Computed properties of MgZnGeS4 (I-4)

MgZnGeS4 was built from CdZnGeS4 (I-4; itself a constructed crystal) by replacing Cd by Mg.

Method
The geometry is from r2SCAN (our DFT code, 500 eV cutoff) under symmetry constraints. Values from the hybrid HSE06 (VASP) and PBEsol (our DFT code) follow a separate relaxation.

Computing times, on virtual CPUs of a shared AMD EPYC server
Method | k-points | One run
r2SCAN (our DFT code) | 7×7×7 | 65 s on 1 CPU
PBEsol (our DFT code) | 7×7×7 | 50 s on 1 CPU
mBEEF (VASP) | 7×7×7 | not given
DD-RSH-CAM (our DFT code) | 4×4×4 | 86 s on 1 CPU
HSE06 (VASP) | 3×3×3 | not given
One run is the wall time to compute the 7-atom cell from scratch, at fixed geometry with those k-points, plus any analysis of its bands, orbitals and charges, which differs between methods. One run of DD-RSH-CAM (our DFT code) leaves out the run for its permittivity. Semilocal runs correct the energies, forces and stresses of HSE06 (VASP) for a coarse k-mesh, and a single run's time leaves them out.

The formation energy's elemental references include the S8 molecule. The HSE06 k-mesh is coarse, which can put its gap about 0.05 eV off.

Structure
data_MgZnGeS4
_symmetry_space_group_name_H-M 'I-4'
_symmetry_Int_Tables_number 82
_cell_length_a 5.407
_cell_length_b 5.407
_cell_length_c 10.436
_cell_angle_alpha 90
_cell_angle_beta 90
_cell_angle_gamma 90
loop_
_atom_site_label
_atom_site_fract_x
_atom_site_fract_y
_atom_site_fract_z
S1 0.2235 0.2383 0.3698
Zn1 0.5 0 0.25
Ge1 0 0 0.5
Mg1 0 0 0

Mg has 4 S at 2.47 Å; Zn has 4 S at 2.34 Å; Ge has 4 S at 2.23 Å.

Properties
Property | Method and value
Band gap (eV) | r2SCAN gives 2.90, HSE06 gives 3.60, PBEsol gives 2.33
Formation energy (eV/atom) | r2SCAN gives −0.922, HSE06 gives −0.849, PBEsol gives −0.777
Volume per atom (Å³) | r2SCAN gives 21.80, HSE06 gives 21.96, PBEsol gives 21.21
Mean static permittivity | r2SCAN gives 7.9, PBEsol gives 8.7
Bulk modulus (GPa) | PBEsol gives 40
Harmonic-mean electron mass (m_e) | r2SCAN gives 0.333, HSE06 gives 0.302, PBEsol gives 0.271

In r2SCAN the gap is direct; the valence edge is mainly S p; the conduction edge is mainly S p, Ge s and S s.

Stability
At 0 K, r2SCAN finds no imaginary vibration at the zone centre.